Relaxed structures: amorphous SiO2/HfO2 with an oxide layer of 75% Ge and 25% Sn

Each slab has the added oxide between SiO2 below and HfO2 above. Learned potentials melted, quenched and relaxed it. DFT then relaxed only its middle, for up to 12 steps.

A slab (Ge6Hf24O112Si24Sn2), relaxed in r2SCAN:
168
Lattice="10.5 0 0 0 10.5 0 0 0 29" pbc="T T F"
O 3.78 10.468 5.129
O 1.109 0.936 5.207
O 9.047 0.356 5.418
O 6.567 9.819 5.387
O 8.426 7.992 5.546
Si 2.573 0.771 5.888
Si 8.095 9.594 5.92
Si 10.237 1.318 6.042
O 6.473 6.124 6.044
O 10.096 2.97 6.053
Si 5.128 10.182 6.053
O 3.135 2.263 6.227
O 8.878 5.301 6.291
Si 7.968 6.648 6.402
O 5.051 3.951 6.572
O 5.435 1.147 6.735
O 4.681 8.892 6.938
Si 4.541 2.48 7.023
Si 9.962 4.317 7.015
Si 5.628 5.337 7.195
O 0.673 5.413 7.294
O 2.347 10.496 7.324
O 8.275 9.634 7.532
O 10.433 0.871 7.597
O 2.32 7.533 7.713
O 4.578 6.407 7.803
O 7.896 7.128 7.971
Si 3.906 7.888 7.951
Si 0.96 6.769 8.188
O 10.276 7.886 8.176
Si 1.273 0.52 8.428
O 6.603 4.826 8.394
O 9.624 3.639 8.461
Si 8.754 8.41 8.484
O 4.354 2.448 8.629
O 1.81 1.942 9.03
O 7.862 1.775 9.093
O 4.16 8.428 9.446
O 6.046 10.313 9.439
Si 3.27 1.977 9.73
Si 8.856 2.934 9.669
O 1.153 6.264 9.719
O 0.92 10.097 9.73
O 3.552 0.397 10.017
Si 6.811 5.035 9.971
O 8.57 8.701 10.033
Si 6.903 1.003 10.14
Si 4.682 9.777 10.145
O 7.909 3.977 10.438
O 7.317 6.439 10.562
O 5.408 4.731 10.744
O 9.8 2.385 10.868
O 5.939 1.979 10.957
O 3.288 2.806 11.101
Si 1.806 6.653 11.139
O 7.889 0.355 11.24
O 3.341 6.193 11.192
Si 1.031 9.692 11.319
O 1.719 8.243 11.384
Si 8.555 9.43 11.453
O 4.938 9.527 11.708
Si 4.679 5.685 11.854
O 10.044 9.634 11.991
O 1.897 0.155 12.295
O 1.171 5.814 12.344
Ge 7.361 6.776 12.321
O 5.565 6.917 12.347
O 9.126 7.006 12.348
Sn 4.819 2.701 12.354
Si 9.838 2.762 12.46
O 7.368 8.722 12.489
O 9.362 4.265 12.752
O 0.885 2.665 12.889
Si 5.863 9.445 13.014
O 4.67 4.596 13.111
Ge 10.134 5.79 13.104
O 6.259 0.475 13.373
O 8.906 1.775 13.373
Ge 1.901 1.416 13.497
O 3.629 1.883 13.752
O 7.346 5.761 13.848
O 6.337 2.926 13.853
Ge 7.426 1.471 14.229
O 5.153 8.733 14.229
Ge 6.186 4.616 14.605
O 10.251 6.069 14.784
O 1.576 1.382 15.19
O 1.855 9.184 15.391
O 5.077 5.581 15.544
Hf 3.727 8.698 15.648
O 7.711 0.667 15.701
O 7.51 4.197 15.815
O 2.987 4.033 15.907
Hf 8.654 5.935 15.932
Hf 3.699 2.139 15.987
O 3.841 0.097 16.174
O 2.796 6.821 16.166
Si 3.634 5.422 16.343
O 7.684 7.498 16.384
O 5.438 2.705 16.618
Hf 1.55 0.042 16.799
O 10.256 0.606 17.543
Hf 8.191 0.089 17.58
O 2.573 1.727 17.594
O 9.32 5.659 17.736
O 4.115 8.386 17.663
Sn 6.887 3.542 17.753
O 3.857 5.636 17.962
O 9.202 8.875 18.002
O 8.214 2.1 18.052
O 6.736 5.544 18.1
O 1.625 8.937 18.227
Ge 2.695 7.327 18.265
Hf 7.696 7.411 18.445
O 6.654 9.526 18.404
O 1.332 6.391 18.815
O 0.892 3.385 19.196
Hf 9.889 2.062 19.404
O 5.95 3.572 19.45
Hf 10.341 5.316 19.449
Hf 2.611 2.069 19.538
Hf 5.133 5.352 19.526
Hf 4.95 9.076 19.452
Hf 10.489 9.356 19.48
O 6.094 7.324 19.689
O 1.015 0.679 19.763
O 8.93 0.217 19.85
O 3.779 0.284 19.887
O 9.158 7.194 19.922
O 3.55 7.466 19.902
O 3.484 3.807 20.005
O 8.966 3.815 19.953
O 4.905 2.04 21.586
O 10.152 2.04 21.58
O 4.904 5.542 21.587
O 10.155 5.536 21.579
O 4.907 9.037 21.585
O 10.154 9.037 21.58
O 2.379 2.043 21.782
O 7.625 2.041 21.774
O 2.377 5.544 21.781
O 7.627 5.544 21.773
O 2.377 9.045 21.782
O 7.629 9.041 21.774
Hf 3.493 0.293 22.074
Hf 8.742 0.293 22.062
Hf 3.493 3.794 22.071
Hf 8.742 3.792 22.06
Hf 3.491 7.295 22.073
Hf 8.743 7.292 22.061
Hf 0.906 2.042 23.167
Hf 6.159 2.04 23.168
Hf 0.905 5.54 23.167
Hf 6.16 5.542 23.168
Hf 0.904 9.041 23.168
Hf 6.161 9.039 23.168
O 4.867 0.291 23.543
O 10.113 0.291 23.535
O 4.866 3.794 23.543
O 10.112 3.792 23.535
O 4.865 7.297 23.543
O 10.112 7.292 23.535
O 2.053 0.293 23.597
O 7.308 0.291 23.59
O 2.054 3.792 23.595
O 7.306 3.792 23.587
O 2.051 7.292 23.596
O 7.308 7.29 23.591

A slab (Ge6Hf24O112Si24Sn2), relaxed in r2SCAN:
168
Lattice="10.5 0 0 0 10.5 0 0 0 29" pbc="T T F"
O 2.121 7.28 5.135
O 0.8 4.905 5.151
O 3.674 9.359 5.44
O 4.831 1.484 5.544
O 0.813 2.128 5.496
O 10.127 7.461 5.506
O 3.021 3.514 5.611
Si 0.868 6.426 5.718
O 6.137 9.443 5.775
Si 1.425 3.586 5.899
O 0.05 10.174 5.909
Si 4.831 10.38 6.018
Si 3.241 7.932 6.106
Si 4.372 2.923 6.3
O 5.405 4.219 6.284
O 4.287 6.705 6.291
O 6.742 6.724 6.527
Si 9.913 8.779 6.459
Si 0.687 0.964 6.646
O 8.355 8.876 6.689
Si 6.857 8.357 6.771
Si 5.452 5.758 6.898
O 1.055 6.288 7.337
O 2.126 0.716 7.389
O 1.073 3.748 7.474
O 2.691 8.242 7.624
O 4.603 10.493 7.611
O 4.023 2.496 7.843
O 10.264 1.556 7.87
O 0.096 8.623 7.921
Si 3.498 0.993 8.241
Si 1.317 7.613 8.227
O 6.269 8.581 8.257
O 5.309 5.519 8.504
Si 0.381 2.865 8.629
O 9.621 3.593 9.369
O 3.526 0.67 9.809
O 1.485 2.555 9.801
O 1.355 7.394 9.804
Si 6.46 8.561 9.832
Si 5.095 5.881 10.06
O 8.009 8.336 10.235
O 5.602 7.355 10.438
O 5.897 9.952 10.405
O 3.553 5.854 10.527
O 9.851 5.858 10.617
Si 9.546 4.287 10.839
Si 4.629 0.269 10.93
O 5.856 4.809 10.975
Si 0.481 6.915 11.073
Si 1.552 2.837 11.422
O 5.201 1.656 11.559
Si 8.691 8.739 11.648
O 8.811 10.376 11.589
O 8.183 4.114 11.66
O 0.195 3.636 11.753
O 10.197 8.142 11.761
O 2.746 3.837 11.893
Si 2.922 5.444 11.953
O 1.519 6.239 12.111
O 3.855 9.962 12.111
O 1.739 1.5 12.296
Si 6.778 4.624 12.281
O 7.752 8.36 12.895
Ge 8.523 0.578 13.132
Si 5.68 1.945 13.088
O 6.165 3.462 13.222
O 6.872 5.922 13.201
O 3.841 5.848 13.255
O 9.58 1.929 13.388
Hf 2.958 0.518 13.454
O 6.873 0.93 13.511
O 4.424 1.632 14.063
O 9.176 9.986 14.316
Sn 6.97 7.402 14.438
Si 3.479 6.076 14.823
O 0.818 3.362 14.865
O 2.254 7.148 14.873
O 5.723 8.965 14.851
Ge 9.96 2.316 15.027
O 2.321 9.96 14.966
O 8.444 3.062 15.482
O 3.071 4.64 15.469
O 4.602 6.653 15.844
Ge 2.016 8.548 15.868
O 7.175 5.669 15.958
O 8.082 7.975 16.066
O 10.429 1.063 16.186
Ge 1.56 4.205 16.184
Hf 9.296 9.669 16.17
Ge 5.823 9.817 16.365
O 0.402 8.539 16.476
Ge 7.678 4.114 16.587
O 0.515 5.538 16.592
O 7.389 0.125 16.66
O 4.478 0.344 16.868
O 2.763 8.288 17.489
O 1.743 3.126 17.573
O 6.645 3.111 17.622
O 5.83 8.455 17.61
Hf 7.671 6.798 17.758
O 8.678 4.925 17.853
Hf 4.298 6.827 17.881
O 9.406 2.459 18.18
O 9.471 10.36 18.189
O 2.532 0.496 18.301
Hf 0.639 1.364 18.337
O 2.672 5.641 18.259
O 5.934 5.759 18.327
Sn 0.799 6.522 18.263
O 9.501 7.388 18.331
Si 4.204 0.963 18.461
Hf 7.755 1.285 18.471
O 5.858 0.619 18.774
O 4.107 2.553 18.946
Hf 2.503 3.885 19.474
Hf 6.046 4.071 19.54
O 7.537 8.021 19.507
Hf 2.48 9.263 19.531
Hf 9.329 3.884 19.618
O 4.214 8.009 19.607
Hf 5.944 9.225 19.644
O 0.95 7.956 19.661
Hf 9.469 8.966 19.672
O 0.568 5.177 19.825
O 0.837 2.647 19.862
O 4.085 0.027 20.043
O 7.6 2.675 19.954
O 0.681 10.418 20.022
O 4.226 4.889 20.119
O 7.716 5.189 20.129
O 7.823 10.416 20.088
O 2.454 4.02 21.703
O 5.951 4.022 21.705
O 9.453 4.017 21.707
O 2.453 9.268 21.719
O 5.951 9.27 21.719
O 9.452 9.266 21.717
O 2.454 1.295 21.906
O 5.956 1.295 21.908
O 9.454 1.289 21.911
O 2.453 6.547 21.904
O 5.958 6.547 21.909
O 9.455 6.545 21.904
Hf 0.705 0.18 22.202
Hf 4.204 0.182 22.202
Hf 7.703 0.18 22.204
Hf 0.704 5.432 22.189
Hf 4.204 5.435 22.189
Hf 7.706 5.432 22.192
Hf 2.455 2.771 23.288
Hf 5.954 2.77 23.289
Hf 9.455 2.766 23.291
Hf 2.454 8.013 23.298
Hf 5.956 8.015 23.3
Hf 9.456 8.013 23.298
O 0.705 1.622 23.721
O 4.205 1.623 23.719
O 7.704 1.621 23.724
O 0.707 4.061 23.66
O 4.2 4.063 23.66
O 7.7 4.059 23.662
O 0.704 6.867 23.72
O 4.204 6.868 23.718
O 7.71 6.866 23.722
O 0.704 9.308 23.674
O 4.203 9.308 23.674
O 7.699 9.307 23.675

A slab (Ge6Hf24O112Si24Sn2), relaxed in r2SCAN:
168
Lattice="10.5 0 0 0 10.5 0 0 0 29" pbc="T T F"
O 8.537 1.519 5.186
O 7.627 9.33 5.222
O 7.318 6.586 5.287
O 9.685 7.836 5.418
O 0.241 3.421 5.528
O 8.149 4.062 5.46
O 1.026 5.926 5.692
Si 9.214 2.897 5.845
O 5.529 4.662 5.832
Si 7.677 0.293 5.916
Si 8.112 7.9 5.852
Si 7.079 5.138 6.022
O 2.837 4.144 6.08
O 6.146 0.677 6.35
Si 1.261 4.443 6.329
Si 0.442 7.311 6.27
O 1.574 8.473 6.536
Si 4.309 4.074 6.758
O 4.557 2.524 7.07
O 8.451 0.153 7.334
O 9.367 2.627 7.442
O 7.882 7.853 7.473
O 7.405 5.312 7.614
Si 5.653 1.527 7.669
O 10.353 6.924 7.721
O 3.285 7.091 7.834
O 0.984 4.418 7.949
Si 2.449 8.462 7.92
Si 8.473 1.536 8.203
O 2.397 1.959 8.246
O 4.376 4.827 8.193
O 7.002 2.208 8.272
O 3.362 9.729 8.268
Si 7.291 6.694 8.462
O 5.745 7.101 8.61
Si 4.351 6.326 8.768
Si 3.259 0.728 8.97
O 4.868 0.962 8.963
Si 1.63 3.243 8.985
Si 0.012 7.648 9.234
O 1.425 8.423 9.166
O 8.804 0.952 9.681
O 9.447 8.812 9.713
O 0.584 2.441 9.936
O 8.02 6.463 9.853
O 2.652 3.919 10.064
O 3.845 6.212 10.294
O 0.146 6.54 10.395
O 2.624 0.725 10.459
Si 9.316 10.194 10.568
Si 1.225 1.375 11.028
O 0.226 0.119 11.202
Si 3.209 4.984 11.154
Si 7.293 6.228 11.259
O 5.987 7.226 11.276
O 6.81 4.708 11.464
Si 0.459 6.059 11.905
O 8.328 9.986 11.869
O 2.013 5.582 12.037
O 5.7 9.956 12.106
O 4.243 4.367 12.25
O 10.12 4.702 12.195
O 1.449 2.155 12.407
O 8.26 6.695 12.446
Ge 5.301 8.281 12.424
Ge 5.847 4.46 12.934
Si 7.133 9.996 12.917
O 0.277 7.199 13.043
O 3.788 7.989 13.131
Sn 0.364 3.436 13.483
O 6.818 8.41 13.611
O 2.969 10.395 13.813
O 6.314 3.122 13.867
O 6.216 5.944 13.903
Si 7.56 6.881 13.907
O 9.39 2.346 14.066
O 7.098 0.415 14.218
Si 3.255 8.887 14.435
O 1.987 2.879 14.757
Ge 2.638 1.193 14.947
O 0.654 5.044 14.931
O 8.658 6.823 15.027
Hf 0.213 7.228 14.97
Hf 7.741 2.515 15.146
O 2 8.138 15.079
O 4.469 8.986 15.519
O 9.856 9.128 15.503
O 1.183 0.616 15.669
O 4.04 1.291 15.96
O 8.145 4.245 15.969
Sn 5.98 10.288 15.965
Ge 1.721 4.084 16.121
O 3.172 5.036 16.12
Si 10.37 10.482 16.248
O 7.28 8.876 16.47
O 6.765 1.496 16.605
O 9.357 1.231 16.677
O 0.313 3.995 17.327
O 9.995 6.786 17.479
O 2.436 3.032 17.55
Hf 8.987 4.92 17.583
Hf 8.758 8.497 17.687
O 0.078 9.766 17.703
O 2.408 6.885 17.827
O 5.14 10.163 17.825
O 2.664 10.225 17.898
O 4.97 3.358 17.973
Hf 3.759 5.123 18.016
O 5.031 6.779 17.959
Hf 3.758 1.508 18.091
Hf 3.643 8.464 18.196
Ge 8.723 1.427 18.438
O 8.348 3.172 18.365
O 8.254 10.208 18.578
O 7.338 5.345 18.853
Hf 1.107 3.32 19.223
O 7.295 8.046 19.151
Hf 6.432 3.366 19.298
Hf 0.925 6.79 19.265
Hf 1.193 10.214 19.339
O 2.298 4.928 19.429
Ge 6.179 6.656 19.385
Hf 6.385 10.143 19.398
O 10.172 1.498 19.527
O 2.199 1.566 19.531
O 7.321 1.519 19.646
O 10.2 5.01 19.661
O 10.159 8.387 19.734
O 2.225 8.484 19.681
O 4.913 1.387 19.753
O 5.085 5.108 19.819
O 4.909 8.538 19.806
O 0.831 3.233 21.406
O 6.079 3.238 21.386
O 0.83 6.738 21.409
O 6.077 6.742 21.388
O 0.831 10.24 21.408
O 6.076 10.249 21.384
O 3.55 3.24 21.59
O 8.804 3.235 21.594
O 3.547 6.742 21.586
O 8.804 6.739 21.596
O 3.547 10.241 21.588
O 8.803 10.238 21.592
Hf 4.666 1.491 21.869
Hf 9.921 1.487 21.889
Hf 4.665 4.992 21.869
Hf 9.919 4.987 21.891
Hf 4.664 8.493 21.867
Hf 9.92 8.489 21.891
Hf 2.086 3.237 22.988
Hf 7.327 3.236 22.975
Hf 2.086 6.739 22.989
Hf 7.327 6.74 22.975
Hf 2.086 10.239 22.989
Hf 7.327 10.24 22.973
O 6.034 1.496 23.345
O 6.034 4.993 23.342
O 6.034 8.498 23.338
O 0.79 1.491 23.366
O 3.235 1.488 23.406
O 8.476 1.486 23.407
O 0.789 4.989 23.365
O 3.233 4.991 23.404
O 8.473 4.986 23.406
O 0.79 8.491 23.366
O 3.234 8.489 23.405
O 8.474 8.49 23.408

A slab (Ge6Hf24O112Si24Sn2), relaxed in r2SCAN:
168
Lattice="10.5 0 0 0 10.5 0 0 0 29" pbc="T T F"
O 0.289 7.352 5.239
O 8.168 8.371 5.238
O 7.539 0.433 5.397
O 8.546 5.795 5.447
O 2.95 8.216 5.444
O 5.524 9.154 5.369
O 7.878 3.098 5.773
Si 9.219 7.242 5.772
Si 7.068 9.426 5.839
O 3.415 0.221 6.099
O 10.325 4.081 6.144
Si 4.06 9.236 6.098
O 9.895 1.526 6.166
Si 1.636 7.568 6.165
Si 8.265 1.59 6.274
O 1.94 2.366 6.293
Si 8.732 4.411 6.265
Si 0.412 2.685 6.709
O 2.099 6.208 6.938
Si 2.875 1.327 7.143
O 9.375 7.399 7.389
O 1.203 8.597 7.355
O 7.112 9.356 7.471
O 4.313 8.902 7.65
O 4.19 2.051 7.789
O 8.316 4.594 7.809
O 7.849 1.303 7.853
O 9.588 9.929 8.103
Si 10.303 8.498 8.153
O 1.874 0.763 8.333
O 0.317 2.795 8.338
O 5.764 4.244 8.338
O 3.12 4.274 8.363
Si 2.657 5.803 8.413
Si 8.041 10.284 8.439
Si 4.426 3.384 8.692
Si 7.181 4.732 8.911
O 3.954 6.67 8.869
Si 4.235 8.248 9.136
Si 1.025 1.758 9.332
O 7.037 6.281 9.305
O 1.469 5.963 9.486
O 10.414 8.078 9.688
O 5.606 8.271 10.016
O 4.702 2.665 10.149
O 3.101 8.869 10.142
O 7.995 10.364 10.075
O 10.413 0.977 10.17
O 7.607 3.895 10.204
O 1.947 2.606 10.353
Si 0.55 6.825 10.483
Si 6.248 6.879 10.582
Si 9.082 0.658 11.03
O 5.114 5.828 11.109
O 9.906 5.876 11.079
O 8.413 1.978 11.658
Si 4.938 2.16 11.669
Si 7.61 3.369 11.715
O 7.37 7.107 11.74
O 1.398 7.508 11.669
Si 2.571 8.639 11.681
Si 2.185 3.014 11.906
O 5.32 0.617 12.097
O 2.445 4.616 12.109
O 6.103 3.117 12.255
Ge 8.705 6.123 12.311
O 2.065 10.056 12.282
O 9.721 10.366 12.307
O 3.553 2.354 12.455
O 3.654 7.892 12.648
O 0.996 2.237 12.729
O 8.246 4.481 12.708
Sn 3.895 5.911 12.66
Ge 0.738 0.497 12.954
O 6.27 9.051 13.396
Si 5.809 0.094 13.57
O 9.324 7.095 13.598
O 5.554 6.131 13.846
O 6.915 1.149 14.127
Ge 6.071 7.663 14.4
O 3.004 5.633 14.61
O 0.623 0.372 14.672
O 4.82 0.109 14.906
O 4.593 3.089 14.94
O 9.681 5.096 15.192
Ge 9.303 6.859 15.355
O 7.528 7.629 15.44
Ge 3.339 4.083 15.476
O 2.688 8.809 15.596
Hf 6.115 2.014 15.703
O 0.176 7.88 15.839
O 5.076 7.878 15.942
O 9.607 2.245 16.07
Sn 0.961 9.678 16.125
O 1.852 3.525 16.178
O 7.296 3.633 16.216
Hf 3.146 6.989 16.241
Ge 9.016 3.921 16.259
Hf 4.244 9.865 16.739
O 7.388 0.846 16.925
O 4.043 5.012 16.866
Si 8.939 1.2 17.095
O 8.764 6.58 17.126
O 4.896 1.228 17.223
O 9.816 10.293 17.308
O 2.3 0.162 17.426
Hf 6.908 7.698 17.495
O 1.81 6.158 17.568
O 9.924 4.316 17.842
O 5.876 9.417 17.931
O 3.423 8.081 18.03
Hf 1.686 4.156 18.054
O 6.135 6.11 18.157
Hf 5.08 4.49 18.547
O 8.945 1.828 18.585
O 3.29 3.076 18.63
Hf 6.1 0.901 18.946
O 6.187 2.885 18.898
Hf 9.532 6.408 18.961
O 8.301 8.068 19.029
Hf 2.463 1.276 19.211
O 0.441 8.021 19.216
O 0.9 2.754 19.327
Hf 2.326 7.083 19.335
Hf 9.581 9.639 19.339
O 4.23 0.424 19.74
Hf 9.512 3.294 19.662
O 3.842 5.57 19.709
O 7.792 0.028 19.825
O 0.792 0.149 19.83
O 8.291 5.036 19.763
O 0.785 5.425 19.761
O 2.525 1.559 21.428
O 6.022 1.556 21.427
O 9.525 1.554 21.427
O 2.518 6.808 21.422
O 6.024 6.805 21.424
O 9.527 6.805 21.424
O 2.523 4.281 21.618
O 6.025 4.279 21.618
O 9.524 4.276 21.614
O 2.525 9.533 21.619
O 6.024 9.529 21.616
O 9.524 9.529 21.615
Hf 0.775 0.149 21.91
Hf 4.275 0.15 21.91
Hf 7.775 0.147 21.909
Hf 0.773 5.399 21.906
Hf 4.274 5.397 21.906
Hf 7.776 5.396 21.907
Hf 2.524 2.814 23.011
Hf 6.024 2.812 23.009
Hf 9.524 2.812 23.009
Hf 2.523 8.062 23.007
Hf 6.024 8.062 23.006
Hf 9.524 8.061 23.007
O 0.774 1.521 23.382
O 4.275 1.522 23.383
O 7.774 1.52 23.378
O 0.772 3.963 23.436
O 4.273 3.964 23.436
O 7.776 3.963 23.437
O 0.774 6.77 23.38
O 4.27 6.772 23.374
O 7.776 6.77 23.377
O 0.773 9.213 23.436
O 4.274 9.212 23.436
O 7.773 9.211 23.435

A slab (Ge6Hf24O112Si24Sn2), relaxed in r2SCAN:
168
Lattice="10.5 0 0 0 10.5 0 0 0 29" pbc="T T F"
O 8.62 4.161 5.084
O 0.747 5.16 5.242
O 5.714 4.137 5.276
O 2.702 7.331 5.369
O 5.277 7.773 5.556
O 3.892 2.138 5.704
O 7.341 6.293 5.693
Si 7.195 4.681 5.754
Si 10.064 4.243 5.903
O 3.81 9.864 5.881
O 3.202 4.806 5.992
Si 2.022 5.938 5.959
Si 4.367 3.67 6.127
Si 3.845 8.242 6.123
O 0.061 2.708 6.253
O 7.486 8.92 6.342
Si 6.628 7.547 6.41
O 9.301 0.423 6.522
Si 3.911 0.792 6.662
Si 8.727 9.537 7.173
O 7.202 4.192 7.292
O 1.394 6.51 7.341
O 9.757 8.275 7.255
Si 9.943 1.676 7.377
O 9.688 4.899 7.355
O 2.667 0.768 7.672
O 5.21 1.019 7.658
O 4.679 3.568 7.716
O 3.847 7.892 7.727
O 6.277 7.185 7.976
Si 0.535 7.675 8.062
Si 8.517 4.153 8.212
O 8.979 2.593 8.328
O 1.433 8.998 8.305
O 0.371 0.977 8.508
Si 5.148 2.332 8.644
O 8.257 10.079 8.623
Si 1.675 0.043 8.709
Si 4.896 7.31 8.834
O 10.451 6.95 9.354
O 6.511 2.673 9.465
O 5.559 8.8 9.488
O 8.584 4.976 9.626
Si 7.03 9.517 9.717
O 4.061 1.899 9.779
O 4.418 6.414 10.084
O 2.062 0.025 10.272
Si 9.826 5.813 10.301
O 7.891 8.415 10.524
O 6.701 0.344 10.608
O 0.505 4.749 10.646
Si 6.71 1.923 10.912
O 3.045 3.797 11.031
O 10.449 9.138 10.981
Si 3.877 2.431 11.298
Si 9.143 8.31 11.526
Si 1.069 10.165 11.505
Si 1.773 4.612 11.625
O 9.417 6.689 11.617
Si 3.987 6.541 11.695
O 7.953 2.34 11.849
O 5.425 2.473 11.822
O 2.44 6.062 11.884
O 0.422 1.062 12.065
O 4.012 8.085 12.128
O 3.085 1.66 12.488
O 4.976 5.68 12.674
O 1.9 9.548 12.737
O 1.242 3.776 12.927
O 8.725 9.043 12.87
Ge 1.465 2.046 13.061
Si 3.168 8.755 13.353
Sn 7.493 2.367 13.755
O 7.068 4.32 13.923
O 6.229 0.94 14.141
O 4.174 9.764 14.101
Ge 5.501 5.057 14.213
O 9.043 1.124 14.34
O 2.67 7.681 14.413
O 1.244 1.651 14.745
Sn 9.061 9.511 14.703
O 4.351 3.899 14.889
Ge 4.985 0.307 15.158
O 10.475 8.278 15.179
O 7.486 8.488 15.226
O 5.467 6.227 15.635
Ge 10.318 1.59 15.748
O 3.856 1.516 15.895
O 9.327 3.101 15.897
O 6.519 2.858 16.058
Hf 1.64 7.882 16.109
Ge 4.744 3.066 16.427
O 9.589 0.088 16.498
O 2.393 9.599 16.648
O 5.661 10.099 16.636
O 2.797 6.277 16.659
Si 4.335 6.085 16.899
Hf 6.693 8.171 16.889
Ge 7.975 3.064 16.969
O 0.766 1.671 17.371
O 4.569 4.553 17.578
Hf 2.656 0.667 17.796
O 4.914 7.348 17.806
O 4.771 2.158 18.032
O 8.015 7.09 17.981
O 0.49 7.409 17.966
O 7.884 1.717 18.142
O 8.07 4.358 18.112
O 0.586 4.572 18.202
O 7.513 9.546 18.23
Hf 9.818 0.521 18.57
Hf 9.631 5.873 18.566
Hf 6.018 0.503 18.677
O 4.122 10.133 18.901
O 1.191 10.196 18.98
O 2.601 2.164 19.362
O 9.822 2.113 19.75
Hf 1.019 3.412 19.681
Hf 4.417 3.438 19.734
Hf 0.806 8.342 19.725
Hf 4.551 8.284 19.789
Hf 7.821 3.224 19.894
Hf 7.841 8.254 19.86
O 2.666 7.793 19.991
O 6.163 1.968 20.074
O 6.19 7.247 20.146
O 9.619 7.179 20.13
O 9.5 9.764 20.149
O 6.15 4.459 20.221
O 2.746 4.539 20.264
O 9.511 4.609 20.272
O 6.184 9.777 20.303
O 0.894 3.433 21.901
O 4.393 3.438 21.899
O 7.901 3.433 21.901
O 0.897 8.682 21.909
O 4.396 8.687 21.907
O 7.905 8.681 21.91
O 0.893 0.71 22.104
O 4.395 0.712 22.099
O 7.897 0.708 22.103
O 0.896 5.96 22.102
O 4.397 5.965 22.094
O 7.898 5.961 22.099
Hf 2.646 4.85 22.383
Hf 9.647 4.848 22.387
Hf 6.146 4.851 22.382
Hf 2.643 10.098 22.392
Hf 6.145 10.099 22.391
Hf 9.647 10.096 22.395
Hf 0.894 2.187 23.489
Hf 4.394 2.188 23.483
Hf 7.895 2.185 23.487
Hf 0.897 7.433 23.494
Hf 4.398 7.434 23.489
Hf 7.9 7.432 23.492
O 2.645 1.042 23.914
O 6.143 1.041 23.912
O 9.643 1.04 23.917
O 2.643 3.483 23.858
O 6.143 3.482 23.853
O 9.644 3.481 23.863
O 2.65 6.287 23.911
O 6.147 6.288 23.91
O 9.646 6.286 23.915
O 2.645 8.73 23.865
O 6.148 8.73 23.863
O 9.65 8.728 23.872
